Relaxed structures from a DFT study of RuO4 adsorbed on Ru(0001) precovered with 5.9 NH per nm²

They can include metastable forms and reference structures, such as a clean host or a free molecule. Learned potentials proposed many of the starting structures, and made any amorphous part.

A slab (H6N6O4Ru65), relaxed in rev-vdW-DF2 with the first 32 atoms held:
81
Lattice="10.8425 0 0 -5.4212 9.3898 0 0 0 22.5" pbc="T T F"
Ru 0 1.565 6
Ru 2.711 1.565 6
Ru 5.421 1.565 6
Ru 8.132 1.565 6
Ru -1.355 3.912 6
Ru 1.355 3.912 6
Ru 4.066 3.912 6
Ru 6.777 3.912 6
Ru -2.711 6.26 6
Ru 0 6.26 6
Ru 2.711 6.26 6
Ru 5.421 6.26 6
Ru -4.066 8.607 6
Ru -1.355 8.607 6
Ru 1.355 8.607 6
Ru 4.066 8.607 6
Ru 1.355 0.783 8.138
Ru 4.066 0.783 8.138
Ru 6.777 0.783 8.138
Ru 9.487 0.783 8.138
Ru 0 3.13 8.138
Ru 2.711 3.13 8.138
Ru 5.421 3.13 8.138
Ru 8.132 3.13 8.138
Ru -1.355 5.477 8.138
Ru 1.355 5.477 8.138
Ru 4.066 5.477 8.138
Ru 6.777 5.477 8.138
Ru -2.711 7.825 8.138
Ru 0 7.825 8.138
Ru 2.711 7.825 8.138
Ru 5.421 7.825 8.138
Ru 8.128 1.573 10.245
Ru 1.325 3.931 10.25
Ru 1.345 8.609 10.249
Ru -0.016 1.55 10.301
Ru 2.706 1.555 10.266
Ru 5.407 1.571 10.276
Ru -1.363 3.928 10.254
Ru 4.067 3.919 10.261
Ru 6.781 3.892 10.283
Ru -2.685 6.246 10.263
Ru -0.007 6.269 10.261
Ru 2.724 6.254 10.263
Ru 5.435 6.272 10.258
Ru -4.082 8.599 10.255
Ru -1.337 8.623 10.266
Ru 4.094 8.594 10.267
Ru 6.815 5.444 12.346
Ru -2.679 7.833 12.327
Ru 2.724 7.837 12.344
Ru 6.741 0.749 12.35
Ru 1.363 0.853 12.42
Ru 2.58 3.211 12.4
Ru 5.498 3.15 12.436
Ru 8.126 3.16 12.436
Ru 4.015 5.424 12.399
Ru 1.445 5.497 12.444
Ru 0.031 7.879 12.366
Ru 4.123 0.692 12.456
Ru 9.461 0.762 12.478
Ru 0.045 3.077 12.468
Ru -1.376 5.51 12.469
Ru 5.44 7.825 12.566
N 8.012 1.568 13.638
N 5.465 6.104 13.623
N 0.053 6.362 13.626
N -3.906 8.653 13.648
N -1.345 3.916 13.662
N 3.977 8.578 13.714
O 1.471 2.282 13.863
O 2.838 4.634 13.864
Ru 3.834 2.486 14.428
O 5.498 3.217 14.432
O 4.036 0.682 14.455
H 5.397 5.998 14.643
H 7.968 1.572 14.664
H -1.309 3.867 14.688
H 0.112 6.348 14.651
H 3.955 8.601 14.74
H -3.837 8.759 14.668

A slab (H6N6O4Ru65), relaxed in rev-vdW-DF2 with the first 32 atoms held:
81
Lattice="10.8425 0 0 -5.4212 9.3898 0 0 0 22.5" pbc="T T F"
Ru 0 1.565 6
Ru 2.711 1.565 6
Ru 5.421 1.565 6
Ru 8.132 1.565 6
Ru -1.355 3.912 6
Ru 1.355 3.912 6
Ru 4.066 3.912 6
Ru 6.777 3.912 6
Ru -2.711 6.26 6
Ru 0 6.26 6
Ru 2.711 6.26 6
Ru 5.421 6.26 6
Ru -4.066 8.607 6
Ru -1.355 8.607 6
Ru 1.355 8.607 6
Ru 4.066 8.607 6
Ru 1.355 0.783 8.138
Ru 4.066 0.783 8.138
Ru 6.777 0.783 8.138
Ru 9.487 0.783 8.138
Ru 0 3.13 8.138
Ru 2.711 3.13 8.138
Ru 5.421 3.13 8.138
Ru 8.132 3.13 8.138
Ru -1.355 5.477 8.138
Ru 1.355 5.477 8.138
Ru 4.066 5.477 8.138
Ru 6.777 5.477 8.138
Ru -2.711 7.825 8.138
Ru 0 7.825 8.138
Ru 2.711 7.825 8.138
Ru 5.421 7.825 8.138
Ru -0.001 1.57 10.247
Ru 5.452 1.57 10.239
Ru -1.347 3.902 10.245
Ru 4.079 3.904 10.246
Ru 2.717 6.264 10.245
Ru 1.375 8.626 10.238
Ru 2.708 1.563 10.267
Ru 8.122 1.561 10.281
Ru 1.326 3.898 10.277
Ru 6.756 3.911 10.261
Ru -2.709 6.26 10.297
Ru -0.005 6.261 10.268
Ru 5.432 6.269 10.279
Ru -4.062 8.602 10.298
Ru -1.358 8.607 10.27
Ru 4.054 8.599 10.258
Ru 9.491 0.76 12.342
Ru 8.108 3.145 12.343
Ru 1.431 0.769 12.42
Ru 3.994 0.766 12.43
Ru 5.446 3.126 12.431
Ru 2.703 3.153 12.354
Ru -1.325 5.55 12.416
Ru 1.37 5.461 12.35
Ru 4.087 5.484 12.427
Ru -0.049 7.77 12.43
Ru 2.723 7.838 12.425
Ru 6.811 0.798 12.452
Ru 0.038 3.143 12.477
Ru 6.769 5.425 12.452
Ru 5.366 7.852 12.458
Ru -2.653 7.856 12.645
N 0.004 1.494 13.624
N 5.418 1.558 13.632
N -1.409 3.95 13.615
N 4.065 3.905 13.643
N 2.707 6.253 13.64
N 1.356 8.598 13.632
O 2.715 0.115 13.853
O -1.251 6.988 13.852
O 6.894 5.159 14.495
Ru 6.561 6.925 14.471
O 5.182 8.08 14.496
H 0.035 1.405 14.648
H -1.471 4.018 14.638
H 5.355 1.541 14.657
H 4.115 3.933 14.668
H 2.759 6.282 14.665
H 1.317 8.546 14.657

A slab (H6N6O4Ru65), relaxed in rev-vdW-DF2 with the first 32 atoms held:
81
Lattice="10.8425 0 0 -5.4212 9.3898 0 0 0 22.5" pbc="T T F"
Ru 0 1.565 6
Ru 2.711 1.565 6
Ru 5.421 1.565 6
Ru 8.132 1.565 6
Ru -1.355 3.912 6
Ru 1.355 3.912 6
Ru 4.066 3.912 6
Ru 6.777 3.912 6
Ru -2.711 6.26 6
Ru 0 6.26 6
Ru 2.711 6.26 6
Ru 5.421 6.26 6
Ru -4.066 8.607 6
Ru -1.355 8.607 6
Ru 1.355 8.607 6
Ru 4.066 8.607 6
Ru 1.355 0.783 8.138
Ru 4.066 0.783 8.138
Ru 6.777 0.783 8.138
Ru 9.487 0.783 8.138
Ru 0 3.13 8.138
Ru 2.711 3.13 8.138
Ru 5.421 3.13 8.138
Ru 8.132 3.13 8.138
Ru -1.355 5.477 8.138
Ru 1.355 5.477 8.138
Ru 4.066 5.477 8.138
Ru 6.777 5.477 8.138
Ru -2.711 7.825 8.138
Ru 0 7.825 8.138
Ru 2.711 7.825 8.138
Ru 5.421 7.825 8.138
Ru 5.42 1.562 10.246
Ru -0.017 6.261 10.223
Ru 5.45 6.27 10.229
Ru -1.353 8.613 10.237
Ru 4.08 8.591 10.246
Ru 2.705 1.547 10.288
Ru -0.008 1.56 10.281
Ru 8.119 1.585 10.26
Ru -1.349 3.898 10.281
Ru 1.348 3.905 10.277
Ru 4.085 3.914 10.265
Ru 6.787 3.932 10.258
Ru -2.726 6.247 10.282
Ru 2.714 6.266 10.278
Ru -4.095 8.615 10.279
Ru 1.332 8.591 10.273
Ru 2.765 3.217 12.349
Ru -1.339 5.46 12.345
Ru -2.728 7.827 12.343
Ru 2.663 7.891 12.311
Ru 6.785 0.708 12.377
Ru 9.351 0.714 12.424
Ru 1.465 0.754 12.439
Ru 4.058 0.783 12.424
Ru 5.436 3.111 12.438
Ru 0.026 3.207 12.434
Ru 1.422 5.442 12.442
Ru 4.015 5.454 12.447
Ru 8.245 3.119 12.48
Ru 6.81 5.519 12.456
Ru 0.014 7.798 12.496
Ru 5.416 7.908 12.459
N 5.441 1.532 13.637
N 6.848 3.93 13.63
N 5.401 6.311 13.626
N 0.011 6.165 13.658
N -1.447 8.584 13.652
N 2.72 4.651 13.766
O 8.683 1.848 14.02
O 4.49 8.907 13.979
Ru -0.142 1.472 14.342
O 1.568 0.761 14.414
O 0.196 3.288 14.405
H 5.368 6.388 14.65
H 5.511 1.46 14.659
H 6.893 3.853 14.654
H 0.001 6.091 14.681
H -1.506 8.617 14.677
H 2.653 4.626 14.789

A slab (H6N6O4Ru65), relaxed in rev-vdW-DF2 with the first 32 atoms held:
81
Lattice="10.8425 0 0 -5.4212 9.3898 0 0 0 22.5" pbc="T T F"
Ru 0 1.565 6
Ru 2.711 1.565 6
Ru 5.421 1.565 6
Ru 8.132 1.565 6
Ru -1.355 3.912 6
Ru 1.355 3.912 6
Ru 4.066 3.912 6
Ru 6.777 3.912 6
Ru -2.711 6.26 6
Ru 0 6.26 6
Ru 2.711 6.26 6
Ru 5.421 6.26 6
Ru -4.066 8.607 6
Ru -1.355 8.607 6
Ru 1.355 8.607 6
Ru 4.066 8.607 6
Ru 1.355 0.783 8.138
Ru 4.066 0.783 8.138
Ru 6.777 0.783 8.138
Ru 9.487 0.783 8.138
Ru 0 3.13 8.138
Ru 2.711 3.13 8.138
Ru 5.421 3.13 8.138
Ru 8.132 3.13 8.138
Ru -1.355 5.477 8.138
Ru 1.355 5.477 8.138
Ru 4.066 5.477 8.138
Ru 6.777 5.477 8.138
Ru -2.711 7.825 8.138
Ru 0 7.825 8.138
Ru 2.711 7.825 8.138
Ru 5.421 7.825 8.138
Ru -1.338 3.906 10.245
Ru 4.057 3.919 10.239
Ru 2.718 6.27 10.248
Ru 1.376 8.592 10.224
Ru 4.053 8.597 10.244
Ru 0.017 1.581 10.258
Ru 2.681 1.58 10.3
Ru 5.429 1.561 10.288
Ru 8.117 1.567 10.265
Ru 1.343 3.883 10.269
Ru 6.773 3.936 10.295
Ru -2.708 6.253 10.28
Ru -0.003 6.266 10.262
Ru 5.434 6.258 10.274
Ru -4.065 8.615 10.273
Ru -1.325 8.604 10.257
Ru 4.034 0.797 12.313
Ru 9.518 0.757 12.315
Ru 1.386 5.452 12.344
Ru 4.068 5.473 12.342
Ru 2.691 7.81 12.344
Ru 8.053 3.098 12.418
Ru -1.34 5.554 12.389
Ru -0.032 7.774 12.435
Ru 5.257 7.801 12.393
Ru -2.566 7.869 12.431
Ru 1.432 0.71 12.485
Ru 6.803 0.825 12.463
Ru 2.747 3.11 12.497
Ru 5.486 3.092 12.453
Ru 6.77 5.485 12.472
Ru 0.016 3.1 12.557
N -1.456 3.978 13.605
N 1.378 8.567 13.633
N -0.025 1.403 13.666
N 1.409 3.987 13.701
N 4.159 3.958 13.659
N 6.784 2.341 13.786
O -1.325 6.993 13.816
O -3.12 9.04 14.084
Ru -4.082 7.341 14.448
O 4.998 7.747 14.381
O 6.992 5.532 14.485
H -1.522 4.09 14.625
H 0.033 1.321 14.69
H 1.436 3.995 14.727
H 4.189 4 14.684
H 1.351 8.514 14.658
H 6.792 2.407 14.809

A slab (H6N6O4Ru65), relaxed in rev-vdW-DF2 with the first 32 atoms held:
81
Lattice="10.8425 0 0 -5.4212 9.3898 0 0 0 22.5" pbc="T T F"
Ru 0 1.565 6
Ru 2.711 1.565 6
Ru 5.421 1.565 6
Ru 8.132 1.565 6
Ru -1.355 3.912 6
Ru 1.355 3.912 6
Ru 4.066 3.912 6
Ru 6.777 3.912 6
Ru -2.711 6.26 6
Ru 0 6.26 6
Ru 2.711 6.26 6
Ru 5.421 6.26 6
Ru -4.066 8.607 6
Ru -1.355 8.607 6
Ru 1.355 8.607 6
Ru 4.066 8.607 6
Ru 1.355 0.783 8.138
Ru 4.066 0.783 8.138
Ru 6.777 0.783 8.138
Ru 9.487 0.783 8.138
Ru 0 3.13 8.138
Ru 2.711 3.13 8.138
Ru 5.421 3.13 8.138
Ru 8.132 3.13 8.138
Ru -1.355 5.477 8.138
Ru 1.355 5.477 8.138
Ru 4.066 5.477 8.138
Ru 6.777 5.477 8.138
Ru -2.711 7.825 8.138
Ru 0 7.825 8.138
Ru 2.711 7.825 8.138
Ru 5.421 7.825 8.138
Ru -1.332 3.909 10.23
Ru 4.055 3.911 10.23
Ru 2.72 6.267 10.248
Ru -1.33 8.61 10.242
Ru 1.375 8.598 10.231
Ru 0.012 1.569 10.252
Ru 2.684 1.568 10.268
Ru 5.433 1.562 10.299
Ru 8.128 1.572 10.275
Ru 1.333 3.887 10.287
Ru 6.768 3.94 10.292
Ru -2.701 6.242 10.28
Ru 0.003 6.263 10.272
Ru 5.419 6.252 10.309
Ru -4.072 8.612 10.27
Ru 4.046 8.594 10.277
Ru 4.02 0.784 12.304
Ru 9.505 0.761 12.348
Ru 2.727 3.113 12.358
Ru 8.069 3.115 12.427
Ru 1.366 5.45 12.36
Ru 4.078 5.441 12.443
Ru -1.314 5.536 12.399
Ru -0.064 7.802 12.438
Ru 5.311 7.822 12.417
Ru -2.591 7.852 12.379
Ru 2.695 7.853 12.44
Ru 1.442 0.75 12.453
Ru 6.803 0.852 12.459
Ru 0.038 3.133 12.468
Ru 5.473 3.093 12.451
Ru 6.774 5.495 12.469
N 0.012 1.491 13.631
N -1.377 3.965 13.614
N 2.695 6.244 13.637
N 1.305 8.648 13.643
N 4.073 3.83 13.665
N 6.788 2.374 13.784
O -1.368 6.993 13.811
O -3.052 9.121 14.031
O 5.1 7.859 14.414
O 6.998 5.574 14.48
Ru -3.996 7.394 14.458
H -1.433 4.056 14.636
H 0.051 1.423 14.656
H 4.1 3.863 14.691
H 2.733 6.264 14.663
H 1.267 8.595 14.668
H 6.789 2.429 14.808

A slab (H6N6Ru64), relaxed in rev-vdW-DF2 with the first 32 atoms held:
76
Lattice="10.8425 0 0 -5.4212 9.3898 0 0 0 22.5" pbc="T T F"
Ru 0 1.565 6
Ru 2.711 1.565 6
Ru 5.421 1.565 6
Ru 8.132 1.565 6
Ru -1.355 3.912 6
Ru 1.355 3.912 6
Ru 4.066 3.912 6
Ru 6.777 3.912 6
Ru -2.711 6.26 6
Ru 0 6.26 6
Ru 2.711 6.26 6
Ru 5.421 6.26 6
Ru -4.066 8.607 6
Ru -1.355 8.607 6
Ru 1.355 8.607 6
Ru 4.066 8.607 6
Ru 1.355 0.783 8.138
Ru 4.066 0.783 8.138
Ru 6.777 0.783 8.138
Ru 9.487 0.783 8.138
Ru 0 3.13 8.138
Ru 2.711 3.13 8.138
Ru 5.421 3.13 8.138
Ru 8.132 3.13 8.138
Ru -1.355 5.477 8.138
Ru 1.355 5.477 8.138
Ru 4.066 5.477 8.138
Ru 6.777 5.477 8.138
Ru -2.711 7.825 8.138
Ru 0 7.825 8.138
Ru 2.711 7.825 8.138
Ru 5.421 7.825 8.138
Ru 5.412 1.562 10.249
Ru -0.006 6.261 10.231
Ru 5.443 6.277 10.226
Ru 2.72 1.549 10.267
Ru 0.003 1.56 10.254
Ru 8.129 1.568 10.276
Ru -1.347 3.911 10.26
Ru 1.363 3.913 10.268
Ru 4.083 3.909 10.273
Ru 6.781 3.921 10.254
Ru -2.724 6.248 10.297
Ru 2.709 6.256 10.283
Ru -4.084 8.611 10.254
Ru -1.342 8.62 10.257
Ru 1.325 8.593 10.294
Ru 4.081 8.595 10.27
Ru 1.322 0.797 12.316
Ru 9.469 0.779 12.323
Ru -0.033 3.053 12.32
Ru 2.708 7.911 12.33
Ru 6.84 0.725 12.407
Ru 8.234 3.125 12.393
Ru 2.708 3.179 12.377
Ru -1.339 5.448 12.354
Ru -2.745 7.835 12.356
Ru 5.428 7.884 12.386
Ru 4.044 0.805 12.464
Ru 5.448 3.106 12.455
Ru 1.411 5.424 12.467
Ru 4.009 5.449 12.459
Ru 6.795 5.51 12.455
Ru 0.012 7.795 12.48
N 6.894 3.908 13.642
N 5.385 6.345 13.643
N 5.48 1.525 13.658
N -0.003 6.166 13.668
N -1.454 8.585 13.656
N 2.722 4.631 13.78
H 5.524 1.493 14.683
H 6.902 3.877 14.668
H -0.028 6.158 14.694
H 5.385 6.348 14.669
H -1.455 8.573 14.682
H 2.707 4.642 14.805
